Relaxed surfaces of V5CAs3 (P63/mcm)

Miller indices refer to the conventional cell with roughly a = 7.1 Å, c = 5.2 Å. A slab's termination, or an adsorbate's site, needn't be the most stable one. Unless it was free, the lattice is the bulk crystal's, which may come from another functional.

A (10-10) slab (12 As, 4 C and 20 V atoms), relaxed in RPBE:
36
Lattice="5.2938 0 0 0 7.1823 0 0 0 25.7941" pbc="T T F"
As 3.97 1.505 7.142
As 1.323 5.677 7.142
V 0 3.591 7.813
V 2.647 3.591 7.813
V 1.323 0.8 8.405
V 3.97 6.382 8.405
C 0 0 9.761
C 2.647 0 9.761
V 3.97 1.597 9.753
As 1.323 2.892 9.795
As 3.97 4.29 9.795
V 1.323 5.585 9.753
V 1.323 0.785 11.155
V 3.97 6.398 11.155
V 0 3.591 11.867
V 2.647 3.591 11.867
As 3.97 1.452 12.29
As 1.323 5.731 12.29
As 1.323 2.139 13.504
As 3.97 5.043 13.504
V 0 0 13.927
V 2.647 0 13.927
V 3.97 2.807 14.639
V 1.323 4.376 14.639
As 3.97 0.699 15.999
V 1.323 1.994 16.041
C 0 3.591 16.033
C 2.647 3.591 16.033
V 3.97 5.188 16.041
As 1.323 6.483 15.999
V 3.97 2.791 17.389
V 1.323 4.391 17.389
V 0 0 17.981
V 2.647 0 17.981
As 1.323 2.086 18.652
As 3.97 5.097 18.652

A (10-10) slab with CO added as an adsorbate (24 As, 9 C, 1 O and 40 V atoms), relaxed in RPBE with the first 36 atoms held:
74
Lattice="5.2938 7.1823 0 -5.2938 7.1823 0 0 0 25.7941" pbc="T T F"
As -3.97 5.677 5.892
As 1.323 5.677 5.892
As -1.323 8.688 5.892
As 3.97 8.688 5.892
V -2.647 3.591 6.563
V 0 3.591 6.563
V 2.647 3.591 6.563
V 0 10.773 6.563
V -1.323 6.382 7.155
V 3.97 6.382 7.155
V -3.97 7.982 7.155
V 1.323 7.982 7.155
C 0 0 8.511
As 1.323 2.892 8.545
As -1.323 4.29 8.545
V -3.97 5.585 8.503
V 1.323 5.585 8.503
C -2.647 7.182 8.511
C 0 7.182 8.511
C 2.647 7.182 8.511
V -1.323 8.78 8.503
V 3.97 8.78 8.503
As 1.323 10.075 8.545
As -1.323 11.472 8.545
V -1.323 6.398 9.905
V 3.97 6.398 9.905
V -3.97 7.967 9.905
V 1.323 7.967 9.905
V -2.647 3.591 10.617
V 0 3.591 10.617
V 2.647 3.591 10.617
V 0 10.773 10.617
As -3.97 5.731 11.04
As 1.323 5.731 11.04
As -1.323 8.634 11.04
As 3.97 8.634 11.04
As -1.33 12.245 12.245
As 1.306 2.144 12.256
As -1.331 5.053 12.25
As 1.318 9.328 12.257
V -5.287 7.181 12.7
V -2.656 7.182 12.675
V 0.015 7.178 12.682
V 2.642 7.192 12.678
V -1.237 2.824 13.372
V 1.394 4.394 13.386
V -1.24 10.008 13.359
V 1.411 11.572 13.394
As -1.364 7.902 14.696
As 3.928 7.906 14.737
C -2.564 10.784 14.734
V 1.409 1.994 14.8
C -2.559 3.608 14.773
C 0.097 3.614 14.783
V -1.221 5.219 14.789
As -4.02 6.496 14.8
As 1.295 6.496 14.796
V 1.438 9.186 14.796
C 0.08 10.788 14.757
V -1.243 12.393 14.773
V -1.174 2.828 16.098
V 1.515 4.388 16.144
V -1.218 9.972 16.093
V 1.437 11.557 16.138
V -2.603 7.204 16.722
V -0.135 7.209 16.717
V 2.667 7.238 16.775
V 5.13 7.329 16.859
As 1.47 2.142 17.397
As -1.435 5.078 17.413
As 1.128 9.286 17.389
As -1.396 12.235 17.375
C 4.285 7.95 18.482
O 3.853 8.231 19.543

A (10-10) slab with CO added as an adsorbate (24 As, 9 C, 1 O and 40 V atoms), relaxed in RPBE with the first 36 atoms held:
74
Lattice="5.2938 7.1823 0 -5.2938 7.1823 0 0 0 25.7941" pbc="T T F"
As -3.97 5.677 5.892
As 1.323 5.677 5.892
As -1.323 8.688 5.892
As 3.97 8.688 5.892
V -2.647 3.591 6.563
V 0 3.591 6.563
V 2.647 3.591 6.563
V 0 10.773 6.563
V -1.323 6.382 7.155
V 3.97 6.382 7.155
V -3.97 7.982 7.155
V 1.323 7.982 7.155
C 0 0 8.511
As 1.323 2.892 8.545
As -1.323 4.29 8.545
V -3.97 5.585 8.503
V 1.323 5.585 8.503
C -2.647 7.182 8.511
C 0 7.182 8.511
C 2.647 7.182 8.511
V -1.323 8.78 8.503
V 3.97 8.78 8.503
As 1.323 10.075 8.545
As -1.323 11.472 8.545
V -1.323 6.398 9.905
V 3.97 6.398 9.905
V -3.97 7.967 9.905
V 1.323 7.967 9.905
V -2.647 3.591 10.617
V 0 3.591 10.617
V 2.647 3.591 10.617
V 0 10.773 10.617
As -3.97 5.731 11.04
As 1.323 5.731 11.04
As -1.323 8.634 11.04
As 3.97 8.634 11.04
As 1.318 2.136 12.257
As -1.32 5.045 12.251
As 1.32 9.32 12.251
As -1.318 12.228 12.257
V 0 0 12.694
V -2.648 7.18 12.676
V 0 7.182 12.675
V 2.648 7.185 12.676
V -1.317 2.806 13.384
V 1.314 4.379 13.377
V -1.314 9.986 13.377
V 1.317 11.558 13.384
C 2.647 3.591 14.747
As 1.338 6.488 14.747
As -1.338 7.877 14.747
V 1.306 1.99 14.806
C -2.647 3.591 14.763
C -0.006 3.591 14.786
V -1.317 5.2 14.788
As -3.95 6.482 14.759
As 3.95 7.883 14.759
V 1.317 9.165 14.788
C 0.006 10.774 14.786
V -1.306 12.374 14.806
V -1.363 2.803 16.128
V 1.344 4.4 16.115
V -1.344 9.965 16.115
V 1.363 11.562 16.128
V 0 7.182 16.705
V 0 0 16.79
V -2.659 7.18 16.776
V 2.659 7.185 16.776
As 1.438 2.152 17.384
As -1.323 5.09 17.397
As 1.323 9.274 17.397
As -1.438 12.213 17.384
C 0 0 18.757
O 0 0 19.923

A (10-10) slab with CO added as an adsorbate (24 As, 9 C, 1 O and 40 V atoms), relaxed in RPBE with the first 36 atoms held:
74
Lattice="5.2938 7.1823 0 -5.2938 7.1823 0 0 0 25.7941" pbc="T T F"
As -3.97 5.677 5.892
As 1.323 5.677 5.892
As -1.323 8.688 5.892
As 3.97 8.688 5.892
V -2.647 3.591 6.563
V 0 3.591 6.563
V 2.647 3.591 6.563
V 0 10.773 6.563
V -1.323 6.382 7.155
V 3.97 6.382 7.155
V -3.97 7.982 7.155
V 1.323 7.982 7.155
C 0 0 8.511
As 1.323 2.892 8.545
As -1.323 4.29 8.545
V -3.97 5.585 8.503
V 1.323 5.585 8.503
C -2.647 7.182 8.511
C 0 7.182 8.511
C 2.647 7.182 8.511
V -1.323 8.78 8.503
V 3.97 8.78 8.503
As 1.323 10.075 8.545
As -1.323 11.472 8.545
V -1.323 6.398 9.905
V 3.97 6.398 9.905
V -3.97 7.967 9.905
V 1.323 7.967 9.905
V -2.647 3.591 10.617
V 0 3.591 10.617
V 2.647 3.591 10.617
V 0 10.773 10.617
As -3.97 5.731 11.04
As 1.323 5.731 11.04
As -1.323 8.634 11.04
As 3.97 8.634 11.04
As 1.322 2.133 12.246
As -1.327 5.043 12.264
As 1.323 9.319 12.254
As -1.322 12.225 12.265
V -5.288 7.177 12.685
V -2.651 7.179 12.685
V 0 7.185 12.673
V 2.649 7.185 12.674
V -1.326 2.797 13.376
V 1.333 4.385 13.368
V -1.306 9.98 13.379
V 1.332 11.543 13.389
C 0.005 3.59 14.731
As 1.319 6.496 14.74
C -2.636 10.771 14.736
V 1.332 1.994 14.773
V -1.355 5.183 14.819
As -3.974 6.471 14.76
As -1.363 7.877 14.756
As 4.001 7.877 14.756
V 1.336 9.168 14.795
C 0.008 10.75 14.79
C 2.657 10.75 14.792
V -1.277 12.364 14.82
V -1.276 2.797 16.117
V 1.331 4.389 16.095
V -1.337 9.98 16.121
V 1.333 11.543 16.211
V -0.042 7.143 16.7
V 2.679 7.143 16.7
V -2.681 7.063 16.834
V 0.027 14.248 16.836
As 1.318 2.118 17.349
As -0.987 4.994 17.425
As 3.635 4.998 17.426
As 1.305 9.214 17.387
C -3.971 5.545 17.717
O -3.971 6.567 18.493

A (10-10) slab (24 As, 8 C and 40 V atoms), relaxed in RPBE with the first 36 atoms held:
72
Lattice="5.2938 7.1823 0 -5.2938 7.1823 0 0 0 25.7941" pbc="T T F"
As -3.97 5.677 5.892
As 1.323 5.677 5.892
As -1.323 8.688 5.892
As 3.97 8.688 5.892
V -2.647 3.591 6.563
V 0 3.591 6.563
V 2.647 3.591 6.563
V 0 10.773 6.563
V -1.323 6.382 7.155
V 3.97 6.382 7.155
V -3.97 7.982 7.155
V 1.323 7.982 7.155
C 0 0 8.511
As 1.323 2.892 8.545
As -1.323 4.29 8.545
V -3.97 5.585 8.503
V 1.323 5.585 8.503
C -2.647 7.182 8.511
C 0 7.182 8.511
C 2.647 7.182 8.511
V -1.323 8.78 8.503
V 3.97 8.78 8.503
As 1.323 10.075 8.545
As -1.323 11.472 8.545
V -1.323 6.398 9.905
V 3.97 6.398 9.905
V -3.97 7.967 9.905
V 1.323 7.967 9.905
V -2.647 3.591 10.617
V 0 3.591 10.617
V 2.647 3.591 10.617
V 0 10.773 10.617
As -3.97 5.731 11.04
As 1.323 5.731 11.04
As -1.323 8.634 11.04
As 3.97 8.634 11.04
As -1.333 5.053 12.249
As -1.334 12.236 12.249
As 1.312 2.144 12.254
As 1.312 9.327 12.254
V -5.282 7.178 12.681
V -2.648 7.186 12.676
V 0.012 7.178 12.681
V 2.646 7.187 12.677
V -1.22 2.823 13.373
V 1.426 4.383 13.395
V -1.22 10.006 13.374
V 1.423 11.566 13.394
As -1.375 7.902 14.719
As 3.919 7.903 14.719
V 1.448 1.993 14.789
C -2.541 3.597 14.77
C 0.106 3.604 14.775
V -1.21 5.207 14.783
As -4.027 6.489 14.786
As 1.265 6.488 14.786
V 1.448 9.177 14.789
C -2.542 10.778 14.771
C 0.104 10.788 14.775
V -1.211 12.393 14.783
V -1.155 2.797 16.115
V 1.495 4.373 16.145
V -1.157 9.981 16.114
V 1.494 11.554 16.144
V -2.639 7.188 16.728
V -0.127 7.207 16.732
V 2.653 7.189 16.727
V 5.167 7.207 16.733
As 1.234 2.08 17.392
As -1.424 5.083 17.414
As 1.234 9.263 17.39
As -1.424 12.267 17.412
